Relaxed crystal structures

GaAl2N3 (Imm2), relaxed in r2SCAN:
{"group": "Imm2", "cell": {"a": 3.121, "b": 9.361, "c": 4.409}, "sites": [["Ga", "2a", 0, 0, 0], ["Al", "4d", 0, 0.3324, -0.0006], ["N", "2b", 0, 0.5, 0.2368], ["N", "4d", 0, 0.1708, 0.2562]]}

GaAl2N3 (I-4m2), relaxed in r2SCAN:
{"group": "I-4m2", "cell": {"a": 3.123, "c": 13.209}, "sites": [["Ga", "2a", 0, 0, 0], ["Al", "4e", 0, 0, 0.3316], ["N", "4f", 0, 0.5, 0.0877], ["N", "2d", 0, 0.5, 0.75]]}

BeGa2SiN4 (I-4), relaxed in r2SCAN:
{"group": "I-4", "cell": {"a": 4.289, "c": 8.471}, "sites": [["Ga", "2a", 0, 0, 0], ["Ga", "2c", 0, 0.5, 0.25], ["Be", "2d", 0, 0.5, 0.75], ["Si", "2b", 0, 0, 0.5], ["N", "8g", 0.2845, 0.2535, 0.1239]]}

BeGa2SiN4 (I-4), relaxed in PBEsol:
{"group": "I-4", "cell": {"a": 4.288, "c": 8.472}, "sites": [["Ga", "2a", 0, 0, 0], ["Ga", "2c", 0, 0.5, 0.25], ["Be", "2d", 0, 0.5, 0.75], ["Si", "2b", 0, 0, 0.5], ["N", "8g", 0.2849, 0.2523, 0.1244]]}

BeGa2SiN4 (Pc), relaxed in r2SCAN:
{"group": "Pn", "cell": {"a": 6.051, "b": 5.229, "c": 4.929, "beta": 89.93}, "sites": [["Si", "2a", 0.125, 0.8273, 0], ["Be", "2a", 0.3749, 0.3262, -0.0007], ["Ga", "2a", 0.6238, 0.8386, 0.9985], ["Ga", "2a", 0.8756, 0.3395, 0.9982], ["N", "2a", 0.1104, 0.8166, 0.3547], ["N", "2a", 0.3918, 0.3174, 0.36], ["N", "2a", 0.6387, 0.8526, 0.394], ["N", "2a", 0.8576, 0.3454, 0.3934]]}

BeGaSiN3 (C222), relaxed in r2SCAN:
{"group": "C222", "cell": {"a": 4.198, "b": 12.652, "c": 4.195}, "sites": [["Ga", "2a", 0, 0, 0], ["Ga", "2c", 0.5, 0, 0.5], ["Be", "4g", 0, 0.3274, 0], ["Si", "4h", 0, 0.1721, 0.5], ["N", "8l", 0.2462, 0.0957, 0.2516], ["N", "4k", 0.25, 0.25, 0.7421]]}

LiGa2PN4 (I-4), relaxed in r2SCAN:
{"group": "I-4", "cell": {"a": 4.294, "c": 8.8}, "sites": [["Ga", "2a", 0, 0, 0], ["Ga", "2c", 0, 0.5, 0.25], ["Li", "2d", 0, 0.5, 0.75], ["P", "2b", 0, 0, 0.5], ["N", "8g", 0.2727, 0.2865, 0.1113]]}

BeGa2SiN4 (Pc), relaxed in r2SCAN:
{"group": "Pc", "cell": {"a": 6.06, "b": 5.218, "c": 9.862, "beta": 89.96}, "sites": [["Si", "2a", 0, 0.6593, 0], ["Be", "2a", 0.2503, 0.1576, -0.0003], ["Ga", "2a", 0.5004, 0.6665, -0.001], ["Ga", "2a", 0.7492, 0.1683, -0.0006], ["Si", "2a", 0.5004, -0.002, 0.2492], ["Be", "2a", 0.7501, 0.4979, 0.2491], ["Ga", "2a", -0.0009, -0.0027, 0.2494], ["Ga", "2a", 0.2516, 0.4976, 0.2489], ["N", "2a", 0.985, 0.6498, 0.1779], ["N", "2a", 0.2686, 0.1496, 0.1807], ["N", "2a", 0.5161, 0.6795, 0.1952], ["N", "2a", 0.7308, 0.1733, 0.1953], ["N", "2a", 0.4852, 0.9891, 0.4262], ["N", "2a", 0.7682, 0.4893, 0.4291], ["N", "2a", 0.0139, 0.019, 0.4471], ["N", "2a", 0.2327, 0.5134, 0.4464]]}

BeGa2SiN4 (Pna21), relaxed in r2SCAN:
{"group": "Pna2_1", "cell": {"a": 10.463, "b": 6.049, "c": 4.933}, "sites": [["Si", "4a", 0.1653, 0.001, 0], ["Ga", "4a", 0.1683, 0.5, -0.0011], ["Be", "4a", 0.4132, 0.2574, -0.0008], ["Ga", "4a", 0.4199, 0.7462, -0.0018], ["N", "4a", 0.1617, 0.9859, 0.3538], ["N", "4a", 0.1733, 0.514, 0.3939], ["N", "4a", 0.4081, 0.267, 0.3602], ["N", "4a", 0.4218, 0.7347, 0.3937]]}
